Relaxed structures from a DFT study of these cases:
- an O vacancy with added H near the interface of La-doped HfO2/SiO2 on Si(001)
- an O vacancy near the interface of La-doped HfO2/SiO2 on Si(001)

They can include metastable forms and reference structures, such as a clean host or a free molecule. Learned potentials proposed many of the starting structures, and made any amorphous part.

A periodic cell (H5Hf29La4O127Si122, charge +1), relaxed in r2SCAN:
287
Lattice="10.8885 0 0 0 10.8885 0 -0.2157 0.2866 38.3443" pbc="T T T"
Si 7.34 1.507 0.142
Si 6.426 6.615 0.326
Si 3.556 9.484 0.287
Si 9.242 3.977 0.461
Si 4.297 4.361 0.501
Si 1.638 7.024 0.455
Si 9.94 10.043 0.496
Si 0.68 0.967 0.602
Si 5.523 2.638 1.494
Si 5.316 8.336 1.521
Si 8.009 5.518 1.703
Si 10.872 8.218 1.652
Si 2.498 0.049 1.766
Si 8.243 0.1 1.791
Si 10.752 2.791 1.813
Si 2.771 5.531 1.846
Si 4.03 1.429 2.935
Si 6.719 4.069 3.038
Si 9.438 6.889 2.99
Si 6.724 9.61 2.96
Si 1.31 4.156 3.076
Si 4.077 6.991 3.102
Si 9.436 1.496 3.242
Si 1.252 9.546 3.164
Si 5.359 0.073 4.35
Si 2.693 2.781 4.384
Si 5.395 5.515 4.389
Si 10.801 5.535 4.388
Si 8.08 8.248 4.36
Si 10.811 0.069 4.497
Si 8.046 2.83 4.524
Si 2.662 8.244 4.493
Si 1.331 1.434 5.796
Si 6.678 1.422 5.797
Si 4.008 4.174 5.756
Si 9.461 4.197 5.802
Si 1.272 6.868 5.794
Si 6.764 6.868 5.762
Si 4.032 9.63 5.79
Si 9.418 9.591 5.784
Si 8.071 0.066 7.137
Si 5.342 2.814 7.146
Si 10.826 2.812 7.131
Si 2.641 5.506 7.136
Si 5.387 8.238 7.121
Si 10.803 8.25 7.142
Si 2.678 0.081 7.171
Si 8.113 5.544 7.171
Si 9.442 1.44 8.481
Si 4.003 1.462 8.534
Si 1.289 4.16 8.51
Si 6.728 4.164 8.505
Si 4.012 6.879 8.485
Si 9.466 6.907 8.529
Si 1.291 9.602 8.513
Si 6.73 9.601 8.506
Si 5.394 0.104 9.861
Si 10.83 0.115 9.852
Si 2.622 2.801 9.888
Si 8.063 2.773 9.864
Si -0.052 5.54 9.863
Si 5.367 5.529 9.868
Si 2.656 8.222 9.87
Si 8.09 8.258 9.874
Si 9.459 4.147 11.157
Si 3.999 4.153 11.222
Si 6.734 6.89 11.234
Si 4.033 9.624 11.181
Si 9.449 9.66 11.187
Si 6.699 1.449 11.303
Si 1.273 1.461 11.281
Si 1.315 6.855 11.271
Si 8.097 5.452 12.52
Si 10.814 8.304 12.51
Si 8.127 0.102 12.62
Si 10.765 2.859 12.613
Si 5.383 8.299 12.567
Si 2.706 10.97 12.567
Si 5.268 2.805 12.666
Si 2.671 5.443 12.651
Si 9.477 6.862 13.778
Si 6.704 4.17 13.947
Si 4.051 6.899 13.899
Si 1.302 9.65 13.876
Si 9.426 1.515 14.016
Si 6.76 9.636 13.975
Si 3.905 1.433 14.117
Si 1.285 4.079 14.086
Si 0.315 0.478 15.116
Si 0.213 5.873 15.146
Si 7.935 7.952 15.13
Si 5.64 5.815 15.238
Si 2.47 8.066 15.152
Si 5.613 0.317 15.32
Si 1.984 2.19 15.433
Si 7.78 2.62 15.351
O 1.338 6.973 15.614
O 6.803 6.906 15.707
O 6.695 1.462 15.809
O 8.855 8.445 16.408
H 5.033 5.254 16.473
O 3.142 8.612 16.547
H -0.08 10.865 16.452
O 10.415 5.475 16.58
O 8.271 3.383 16.728
O 5.038 10.494 16.686
O 2.042 2.37 17.115
Si 3.795 9.787 17.422
O 2.664 10.849 17.814
Si 8.882 8.368 18.002
Si 8.161 3.982 18.215
Si 10.515 5.695 18.151
Si 1.909 1.287 18.336
O 7.229 5.305 18.326
O 0.35 0.871 18.636
O 9.889 7.171 18.594
O 7.412 7.985 18.551
O 9.363 9.799 18.558
O 9.622 4.483 18.777
O 1.125 5.654 18.754
O 4.333 9.145 18.821
O 5.197 6.673 19.148
O 7.572 2.834 19.177
Si 6.822 6.608 19.2
Si 10.32 10.723 19.48
O 2.512 1.764 19.769
Si 4.281 7.836 19.796
O 5.78 0.958 19.915
O 3.23 4.671 20.097
Si 2.038 5.765 20.085
O 2.803 7.212 20.096
O 0.364 9.607 20.249
Si 6.595 2.273 20.327
O 9.5 0.688 20.569
O 5.584 3.525 20.714
O 7.359 6.591 20.731
H 10.531 2.378 20.826
O 2.919 9.891 20.913
O 5.142 8.454 21.058
Hf 4.796 10.589 21.094
O 0.323 2.99 21.186
Si 4.272 4.313 21.288
O 0.991 5.528 21.342
La 9.992 7.459 21.469
Si 1.443 9.805 21.491
O 8.498 9.208 21.608
Hf 2.185 1.979 21.726
O 7.489 2.091 21.682
Si 10.607 4.452 21.916
O 4.965 5.56 22.054
O 1.12 0.33 22.25
Hf 8.392 0.271 22.206
O 3.936 1 22.312
Hf 6.834 8.28 22.327
O 3.39 3.507 22.373
O 1.08 8.561 22.41
O 6.335 10.398 22.405
La 7.327 4.59 22.503
O 7.931 6.785 23.092
O -0.126 4.047 23.487
O 9.677 0.513 23.616
O 2.704 6.855 23.586
O 10.268 7.384 23.74
O 5.375 8.068 23.841
O 1.991 2.006 23.934
Hf 4.511 6.334 23.902
O 5.744 2.611 24.032
Hf 4.017 1.725 24.282
O 7.626 9.103 24.291
O 6.276 5.169 24.436
Hf 1.207 7.822 24.413
Hf 0.546 0.779 24.599
O 1.409 9.861 24.922
Hf 8.691 7.464 24.963
O 4.248 10.761 24.978
O 0.896 5.931 25.331
Hf 5.919 9.664 25.274
Hf 10.723 4.248 25.484
O 9.043 5.483 25.572
O 10.413 2.13 25.74
Hf 6.012 3.683 25.767
O 4.196 5.773 25.819
O 4.255 2.653 26.189
O 9.879 8.448 26.231
O 7.699 2.906 26.327
O 2.256 7.862 26.279
O 1.963 0.862 26.582
O 4.792 8.625 26.552
Hf 2.793 9.812 26.562
O 6.709 10.826 26.659
O 1.529 3.936 26.792
Hf 2.333 5.865 26.774
O 7.429 7.417 26.776
O 6.365 5.032 27.326
Hf 5.403 6.832 27.346
Hf 9.152 1.955 27.418
O 9.872 4.064 27.5
Hf 8.344 5.47 27.544
O 9.688 10.89 27.718
Hf 3.187 1.956 27.813
O 4.072 10.861 27.919
Hf 9.008 8.809 27.98
O 3.815 5.903 28.266
O 1.07 6.097 28.364
O 1.702 9.555 28.367
Hf 6.143 0.326 28.53
O 9.251 6.833 28.67
O -0.154 2.11 28.792
Hf 0.664 4.02 28.792
O 7.605 1.78 28.911
O 5.022 2.099 29.035
O 7.424 9.603 29.046
O 2.51 3.366 29.141
Hf 0.336 11.034 29.181
O 5.779 7.218 29.272
O 8.054 4.644 29.416
O 2.259 0.896 29.528
O 10.335 9.149 29.486
Hf 1.133 7.702 29.677
O 3.203 7.99 29.735
Hf 3.234 10.006 29.955
Hf 6.714 3.292 30.127
O 5.243 10.196 30.133
Hf 4.122 6.159 30.225
O 5.119 4.429 30.485
O -0.05 4.625 30.632
Hf 6.464 8.617 30.634
O 2.156 5.808 30.805
Hf 9.086 5.875 30.829
O 8.09 7.584 30.895
O -0.175 7.135 31.02
La 3.589 2.327 31.138
O 1.514 9.235 31.144
O -0.078 0.515 31.175
O 6.116 2 31.628
O 1.188 2.895 31.731
O 5.083 7.435 31.72
O 7.86 4.256 31.83
Si 1.346 4.679 31.778
O 3.336 10.888 31.835
La 9.752 8.943 32.005
Si 0.059 1.785 32.181
O 9.443 2.328 32.272
O 7.244 9.578 32.446
O 2.963 4.322 32.481
O 9.262 6.519 32.927
Si 8.488 3.372 33.051
O 0.671 5.226 33.131
Hf 2.283 9.699 33.054
Si 6.027 1.959 33.257
Si 4.614 7.433 33.297
O 3.083 7.927 33.334
O 4.814 3.032 33.575
O 0.532 1.331 33.683
O 4.791 5.861 33.721
O 5.758 0.452 33.775
Si 3.969 4.449 33.751
O 0.298 9.728 33.847
O 7.379 2.548 33.89
Si 10.159 5.589 33.872
Si 6.472 9.857 33.862
O 9.342 4.203 34.117
O 5.49 8.562 34.072
O 3.055 10.655 34.604
Si 0.043 11.082 34.767
O 3.217 4.434 35.145
O 9.418 0.528 35.231
O 7.392 9.89 35.203
O 10.518 6.179 35.32
Si 2.62 0.399 36.007
O 2.746 2.016 36.004
O 0.998 10.989 36.066
Si 8.242 10.823 36.23
Si 2.497 3.577 36.301
O 0.95 4.064 36.331
Si 0.097 5.412 36.667
O 7.252 0.987 37.01
O 3.475 10.635 37.228
H 6.851 7.424 37.435
O 9.05 9.969 37.352
O 9.686 4.995 37.51
O 0.964 6.49 37.475
H 0.821 1.805 37.63
O 3.188 3.949 37.688
O 8.023 3.123 38.194
O 5.097 5.767 38.194
O 2.412 8.483 38.226

A periodic cell (H5Hf29La4O127Si122, charge +1), relaxed in r2SCAN:
287
Lattice="10.8885 0 0 0 10.8885 0 -0.2157 0.2866 38.3443" pbc="T T T"
Si 7.372 1.477 0.129
Si 6.436 6.585 0.329
Si 3.572 9.463 0.309
Si 9.268 3.948 0.472
Si 4.315 4.328 0.519
Si 1.662 6.999 0.458
Si 9.978 10.024 0.493
Si 0.711 0.946 0.612
Si 5.546 2.604 1.496
Si 5.33 8.306 1.53
Si 8.025 5.491 1.703
Si 0.002 8.19 1.652
Si 2.514 0.022 1.789
Si 8.264 0.067 1.781
Si 10.768 2.76 1.825
Si 2.786 5.505 1.854
Si 4.047 1.406 2.944
Si 6.734 4.041 3.038
Si 9.449 6.865 2.99
Si 6.739 9.585 2.96
Si 1.322 4.132 3.083
Si 4.088 6.965 3.111
Si 9.444 1.463 3.244
Si 1.26 9.516 3.174
Si 5.371 0.045 4.353
Si 2.703 2.755 4.388
Si 5.405 5.485 4.392
Si 10.808 5.509 4.391
Si 8.089 8.22 4.361
Si 10.815 0.038 4.502
Si 8.054 2.8 4.526
Si 2.669 8.215 4.502
Si 1.335 1.407 5.797
Si 6.684 1.395 5.801
Si 4.014 4.148 5.76
Si 9.466 4.17 5.803
Si 1.275 6.84 5.8
Si 6.77 6.841 5.763
Si 4.038 9.604 5.793
Si 9.421 9.562 5.789
Si 5.343 2.784 7.148
Si 10.827 2.783 7.131
Si 2.642 5.477 7.139
Si 5.39 8.208 7.122
Si 10.803 8.221 7.146
Si 8.071 10.924 7.14
Si 2.678 0.053 7.173
Si 8.114 5.515 7.172
Si 3.999 1.435 8.537
Si 9.44 1.412 8.48
Si 1.286 4.131 8.511
Si 6.725 4.137 8.505
Si 4.01 6.853 8.486
Si 9.462 6.88 8.532
Si 1.288 9.576 8.515
Si 6.727 9.573 8.509
Si 5.386 0.073 9.862
Si 10.822 0.088 9.853
Si 8.056 2.741 9.861
Si 2.612 2.771 9.89
Si 5.359 5.499 9.866
Si 10.831 5.511 9.863
Si 2.65 8.194 9.87
Si 8.083 8.229 9.878
Si 9.452 4.114 11.149
Si 3.986 4.126 11.22
Si 6.721 6.862 11.233
Si 4.02 9.599 11.184
Si 9.44 9.635 11.19
Si 1.261 1.432 11.285
Si 6.688 1.42 11.301
Si 1.307 6.83 11.269
Si 8.084 5.415 12.505
Si 10.808 8.28 12.51
Si 10.749 2.83 12.613
Si 5.364 8.268 12.567
Si 2.691 10.941 12.575
Si 8.111 10.962 12.623
Si 5.248 2.772 12.66
Si 2.657 5.416 12.65
Si 9.463 6.828 13.753
Si 6.684 4.137 13.929
Si 4.028 6.873 13.904
Si 1.288 9.624 13.892
Si 9.407 1.489 14.019
Si 6.734 9.609 13.974
Si 3.88 1.413 14.124
Si 1.267 4.055 14.083
Si 0.295 0.456 15.122
Si 0.189 5.846 15.137
Si 7.913 7.911 15.095
Si 5.622 5.778 15.224
Si 2.45 8.034 15.174
Si 5.581 0.288 15.323
Si 7.747 2.592 15.341
Si 1.956 2.178 15.448
O 1.31 6.944 15.625
O 6.788 6.868 15.688
O 6.671 1.428 15.805
O 8.855 8.392 16.362
H 5.021 5.211 16.459
H 10.779 10.84 16.452
O 10.367 5.435 16.556
O 3.128 8.569 16.576
O 8.21 3.375 16.713
O 4.993 10.477 16.694
O 1.995 2.38 17.13
Si 3.728 9.797 17.419
O 2.567 10.848 17.733
Si 8.869 8.332 17.951
Si 10.461 5.632 18.129
Si 8.075 3.971 18.199
Si 1.845 1.277 18.335
O 7.166 5.315 18.301
O 7.394 7.987 18.511
O 9.394 9.741 18.497
O 0.286 0.875 18.629
O 9.85 7.123 18.576
O 1.073 5.584 18.723
O 9.541 4.451 18.757
O 4.209 9.237 18.883
O 7.415 2.842 19.131
O 5.138 6.734 19.069
Si 6.76 6.627 19.156
Si 10.245 10.733 19.456
O 2.486 1.667 19.778
Si 4.212 7.857 19.767
O 5.614 1.001 19.922
O 2.74 7.219 20.014
Si 1.941 5.797 20.073
O 3.082 4.653 20.197
Si 6.452 2.308 20.303
O 0.288 9.654 20.297
O 9.29 0.626 20.463
O 5.49 3.599 20.715
O 7.268 6.616 20.699
O 5.055 8.451 21.044
Hf 4.631 10.601 21.093
O 2.783 9.779 21.154
O 0.466 3.19 21.323
Si 4.182 4.347 21.345
O 0.87 5.763 21.314
La 9.854 7.491 21.308
O 7.356 2.13 21.65
O 8.384 9.214 21.58
Si 1.27 9.866 21.614
Hf 2.031 2.101 21.688
Si 10.566 4.505 21.864
Hf 8.253 0.313 22.113
O 4.837 5.637 22.069
O 0.988 0.445 22.279
O 3.851 1.021 22.323
Hf 6.733 8.306 22.294
O 6.217 10.412 22.37
O 3.388 3.507 22.473
La 7.235 4.6 22.501
O 0.679 8.766 22.618
O 7.871 6.823 23.056
O 10.649 4.373 23.522
O 9.51 0.571 23.554
H 10.359 6.051 23.709
O 10.246 7.032 23.677
O 2.581 7.115 23.702
O 5.305 8.127 23.841
Hf 4.373 6.439 23.9
O 1.907 2.062 23.993
O 5.738 2.703 24.009
Hf 3.965 1.848 24.187
O 7.556 9.129 24.261
O 6.197 5.263 24.439
Hf 0.391 0.822 24.45
Hf 1.026 7.966 24.576
Hf 8.523 7.447 24.94
O 1.354 10.029 25.024
O 4.187 10.897 25.02
Hf 5.863 9.76 25.235
O 0.82 6.038 25.44
Hf 10.711 4.287 25.538
O 8.989 5.5 25.591
O 10.392 2.199 25.673
Hf 5.995 3.733 25.76
O 4.13 5.878 25.818
O 9.921 8.451 25.969
O 4.228 2.713 26.183
O 7.668 2.923 26.343
O 2.185 7.975 26.352
O 4.771 8.692 26.522
Hf 2.817 9.904 26.601
O 6.752 10.825 26.641
O 7.413 7.488 26.704
O 1.519 4.021 26.808
Hf 2.304 5.95 26.808
O 1.85 0.842 27.035
O 6.361 5.106 27.293
Hf 5.39 6.891 27.319
Hf 9.162 2.006 27.403
O 9.866 4.11 27.525
Hf 8.345 5.528 27.573
O 9.775 10.941 27.572
Hf 3.303 1.992 27.887
Hf 9.103 8.896 27.86
O 4.179 10.908 27.927
O 3.827 5.971 28.275
O 1.096 6.131 28.431
Hf 6.224 0.335 28.525
O 9.294 6.961 28.517
O 1.885 9.53 28.46
O -0.123 2.165 28.762
Hf 0.713 4.044 28.813
O 7.69 1.796 28.919
Hf 0.519 0.222 28.968
O 7.547 9.604 29.006
O 5.125 2.12 29.069
O 2.564 3.398 29.162
O 5.842 7.237 29.237
O 10.471 9.215 29.336
O 8.066 4.735 29.454
O 2.408 0.925 29.643
Hf 1.231 7.74 29.717
O 3.303 7.998 29.866
Hf 3.34 10.018 30.031
O 5.358 10.201 30.13
Hf 6.791 3.298 30.163
Hf 4.197 6.156 30.237
O 5.19 4.423 30.512
Hf 6.56 8.6 30.607
O 0.004 4.651 30.664
O 2.245 5.785 30.837
Hf 9.153 5.877 30.92
O 8.197 7.602 30.868
O 0.033 0.526 31.025
O -0.14 7.189 31.002
La 3.668 2.319 31.203
O 1.561 9.215 31.22
O 6.183 1.993 31.654
O 1.246 2.902 31.722
O 5.227 7.388 31.723
O 7.952 4.189 31.847
Si 1.425 4.673 31.805
La 9.863 9.092 31.864
O 3.448 10.832 31.91
Si 0.139 1.739 32.101
O 9.5 2.222 32.239
O 7.326 9.581 32.421
O 3.031 4.287 32.534
O 9.294 6.415 32.931
Si 8.591 3.287 33.05
Hf 2.364 9.635 33.102
O 0.767 5.254 33.152
Si 6.107 1.933 33.283
Si 4.734 7.395 33.294
O 3.198 7.872 33.328
O 0.613 1.253 33.599
O 4.898 3.007 33.617
O 4.898 5.824 33.732
O 5.831 0.424 33.784
Si 4.055 4.428 33.789
O 0.345 9.677 33.841
Si 6.563 9.836 33.847
O 7.472 2.501 33.909
Si 10.231 5.531 33.881
O 9.495 4.093 34.093
O 5.598 8.531 34.066
O 3.129 10.6 34.648
Si 0.1 11.053 34.73
O 9.482 0.529 35.2
O 3.316 4.43 35.191
O 7.479 9.869 35.188
O 10.528 6.138 35.332
Si 2.665 0.384 36.02
O 2.8 2.001 35.986
O 1.041 10.99 36.041
Si 8.315 10.818 36.208
Si 2.548 3.558 36.308
O 1.001 4.046 36.306
Si 0.136 5.379 36.673
O 7.312 0.971 36.99
O 9.121 9.968 37.333
O 3.494 10.638 37.267
H 6.856 7.397 37.437
O 9.738 4.95 37.527
O 1 6.465 37.472
H 0.863 1.778 37.639
O 3.193 3.904 37.723
O 8.043 3.103 38.196
O 5.107 5.735 38.199
O 2.429 8.466 38.231

A periodic cell (H5Hf29La4O127Si122, charge +1), relaxed in r2SCAN:
287
Lattice="10.8885 0 0 0 10.8885 0 -0.2157 0.2866 38.3443" pbc="T T T"
Si 7.347 1.498 0.136
Si 6.426 6.611 0.326
Si 3.562 9.475 0.285
Si 9.245 3.971 0.452
Si 4.302 4.354 0.502
Si 1.643 7.018 0.458
Si 9.943 10.034 0.498
Si 0.679 0.961 0.597
Si 5.528 2.633 1.493
Si 5.318 8.33 1.524
Si 8.013 5.513 1.697
Si 10.876 8.212 1.655
Si 2.502 0.047 1.758
Si 8.245 0.095 1.79
Si 10.753 2.788 1.808
Si 2.775 5.525 1.847
Si 4.03 1.428 2.933
Si 6.723 4.068 3.036
Si 9.437 6.886 2.989
Si 6.723 9.609 2.961
Si 1.309 4.154 3.076
Si 4.077 6.988 3.105
Si 9.436 1.495 3.24
Si 1.255 9.547 3.162
Si 5.358 0.074 4.35
Si 2.693 2.78 4.384
Si 5.397 5.514 4.391
Si 10.801 5.534 4.388
Si 8.08 8.247 4.36
Si 10.812 0.07 4.496
Si 8.047 2.83 4.525
Si 2.662 8.245 4.495
Si 1.329 1.437 5.798
Si 6.676 1.424 5.798
Si 4.007 4.176 5.757
Si 9.46 4.199 5.804
Si 1.269 6.87 5.795
Si 6.763 6.87 5.765
Si 4.03 9.632 5.792
Si 9.417 9.592 5.783
Si 8.069 0.068 7.137
Si 5.34 2.816 7.149
Si 10.825 2.816 7.134
Si 2.639 5.509 7.137
Si 5.386 8.242 7.123
Si 10.8 8.253 7.144
Si 2.675 0.085 7.175
Si 8.111 5.547 7.175
Si 9.438 1.445 8.481
Si 3.999 1.468 8.54
Si 1.286 4.166 8.514
Si 6.724 4.169 8.508
Si 4.008 6.885 8.486
Si 9.462 6.912 8.535
Si 1.286 9.607 8.517
Si 6.725 9.607 8.51
Si 5.391 0.111 9.868
Si 10.823 0.123 9.854
Si 2.617 2.809 9.894
Si 8.06 2.778 9.867
Si -0.055 5.545 9.87
Si 5.361 5.536 9.868
Si 2.652 8.229 9.873
Si 8.085 8.265 9.88
Si 9.456 4.149 11.162
Si 3.993 4.165 11.227
Si 6.726 6.896 11.237
Si 4.024 9.634 11.187
Si 9.44 9.673 11.193
Si 1.263 1.47 11.285
Si 6.694 1.459 11.311
Si 1.312 6.865 11.277
Si 8.089 5.454 12.518
Si 10.81 8.319 12.51
Si 2.695 0.095 12.572
Si 8.121 0.115 12.634
Si 10.759 2.865 12.627
Si 5.374 8.306 12.569
Si 5.263 2.819 12.672
Si 2.666 5.452 12.661
Si 9.471 6.868 13.762
Si 4.041 6.913 13.91
Si 1.288 9.668 13.886
Si 9.42 1.527 14.04
Si 6.699 4.181 13.958
Si 6.742 9.647 13.978
Si 3.887 1.457 14.118
Si 1.28 4.088 14.1
Si 0.313 0.495 15.143
Si 0.2 5.886 15.144
Si 7.933 7.963 15.111
Si 5.638 5.832 15.244
Si 2.454 8.084 15.159
Si 5.585 0.334 15.313
Si 7.764 2.629 15.373
Si 1.977 2.211 15.472
O 1.321 6.988 15.614
O 6.811 6.915 15.709
O 6.676 1.467 15.805
O 8.884 8.463 16.364
H 5.037 5.273 16.482
O 3.117 8.641 16.549
H -0.081 10.879 16.478
O 10.391 5.486 16.572
O 4.984 10.543 16.678
O 8.214 3.365 16.781
O 2.039 2.401 17.15
Si 3.748 9.832 17.425
O 2.593 10.87 17.808
Si 8.904 8.401 17.958
Si 10.501 5.713 18.143
Si 8.143 3.986 18.258
Si 1.901 1.325 18.389
O 7.201 5.309 18.372
O 7.423 8.023 18.482
O 9.407 9.822 18.503
O 9.883 7.198 18.577
O 0.329 0.948 18.694
O 1.109 5.696 18.741
O 9.603 4.513 18.775
O 4.311 9.21 18.811
O 5.205 6.762 19.138
Si 6.821 6.674 19.16
O 7.588 2.859 19.283
Si 10.262 10.797 19.48
O 2.567 1.754 19.806
Si 4.28 7.921 19.789
O 5.723 0.96 20.006
O 2.798 7.303 20.049
O 3.196 4.748 20.058
Si 2.025 5.863 20.066
O 0.302 9.704 20.306
Si 6.522 2.297 20.357
O 9.287 0.656 20.507
O 5.55 3.592 20.63
O 7.383 6.69 20.692
O 2.874 9.967 20.946
O 5.108 8.541 21.077
Si 4.274 4.425 21.223
O 0.569 3.222 21.259
O 1 5.764 21.349
Hf 4.703 10.68 21.262
La 10.031 7.54 21.419
Si 1.399 9.915 21.524
O 8.422 9.202 21.622
Hf 2.136 2.172 21.738
O 7.293 2.113 21.804
Si 10.677 4.523 21.85
O 4.998 5.714 21.887
Hf 8.29 0.264 22.165
La 7.486 4.714 22.224
O 1.073 0.431 22.289
Hf 6.791 8.255 22.328
O 3.461 3.646 22.37
O 3.878 1.048 22.529
O 1.064 8.672 22.459
O 6.27 10.371 22.562
O 7.885 6.753 23.121
H 6.05 1.982 23.376
O 10.557 4.154 23.465
O 9.553 0.48 23.589
O 2.717 6.882 23.575
O 10.272 7.381 23.709
Hf 4.49 6.228 23.814
O 1.858 2.127 23.933
O 5.414 7.931 23.897
O 6.159 4.768 24.145
O 5.708 2.023 24.281
O 7.645 9.054 24.319
Hf 0.437 0.746 24.438
Hf 1.201 7.837 24.402
Hf 3.683 1.53 24.595
O 4.134 10.51 24.932
Hf 8.729 7.443 24.954
O 1.317 9.894 24.988
Hf 5.932 9.635 25.222
O 0.91 5.91 25.3
Hf 10.723 4.229 25.434
O 9.043 5.465 25.578
O 10.462 2.073 25.72
Hf 6.099 3.6 25.725
O 4.256 5.769 25.772
O 4.339 2.702 26.246
O 2.287 7.846 26.24
O 9.927 8.4 26.238
O 2.367 0.966 26.312
O 7.785 2.824 26.262
Hf 2.859 9.764 26.543
O 4.844 8.601 26.576
O 6.675 10.804 26.637
Hf 2.374 5.841 26.723
O 1.561 3.928 26.77
O 7.482 7.381 26.807
O 6.422 4.988 27.207
Hf 5.441 6.801 27.304
Hf 9.21 1.914 27.4
O 9.899 4.029 27.487
Hf 8.388 5.453 27.545
O 9.717 10.849 27.744
Hf 3.309 1.956 27.876
Hf 9.05 8.767 27.978
O 4.11 10.812 27.957
O 3.858 5.862 28.224
O 1.129 6.082 28.333
O 1.71 9.593 28.328
Hf 6.197 0.274 28.526
Hf 0.715 4.002 28.747
O 9.325 6.793 28.683
O -0.08 2.072 28.759
O 7.639 1.759 28.893
O 5.067 2.065 29.047
O 7.454 9.559 29.03
O 2.561 3.363 29.156
Hf 0.352 10.999 29.235
O 5.809 7.169 29.25
O 8.053 4.634 29.407
O 2.286 0.886 29.506
O 10.356 9.11 29.504
Hf 1.147 7.673 29.669
O 3.217 7.969 29.685
Hf 3.269 9.986 29.927
Hf 6.745 3.262 30.133
O 5.282 10.157 30.142
Hf 4.144 6.127 30.183
O 5.146 4.399 30.469
O -0.014 4.6 30.595
Hf 6.483 8.567 30.618
O 2.183 5.797 30.796
Hf 9.123 5.846 30.819
O 8.12 7.55 30.88
O -0.134 7.105 31.036
O 1.543 9.242 31.103
O -0.063 0.5 31.21
La 3.605 2.306 31.174
O 6.14 1.981 31.635
O 1.205 2.877 31.736
O 5.09 7.402 31.698
O 7.888 4.237 31.825
Si 1.364 4.664 31.759
O 3.362 10.878 31.815
La 9.757 8.902 32.025
Si 0.077 1.777 32.207
O 9.461 2.319 32.291
O 7.267 9.541 32.44
O 2.977 4.307 32.477
O 9.278 6.508 32.924
Hf 2.301 9.695 33.035
Si 8.502 3.364 33.062
O 0.675 5.202 33.109
Si 6.046 1.942 33.263
Si 4.621 7.415 33.275
O 3.091 7.918 33.306
O 4.824 3.013 33.57
O 0.552 1.328 33.706
Si 3.98 4.434 33.75
O 4.797 5.847 33.717
O 5.781 0.431 33.769
O 0.32 9.719 33.834
O 7.39 2.543 33.899
Si 10.177 5.577 33.869
Si 6.489 9.831 33.852
O 9.349 4.201 34.127
O 5.497 8.543 34.05
O 3.063 10.649 34.589
Si 0.059 11.062 34.772
O 3.229 4.414 35.143
O 9.43 0.499 35.227
O 7.403 9.865 35.198
O 10.548 6.172 35.311
Si 2.633 0.381 36.003
O 2.751 1.999 36.003
O 1.014 10.958 36.069
Si 8.25 10.803 36.228
Si 2.505 3.561 36.302
O 0.96 4.053 36.327
Si 0.108 5.403 36.666
O 7.262 0.974 37.001
O 3.494 10.615 37.217
H 6.847 7.423 37.433
O 9.054 9.952 37.353
O 9.689 4.986 37.496
O 0.97 6.48 37.479
H 0.811 1.795 37.62
O 3.195 3.937 37.688
O 8.027 3.115 38.183
O 5.097 5.763 38.191
O 2.413 8.477 38.223
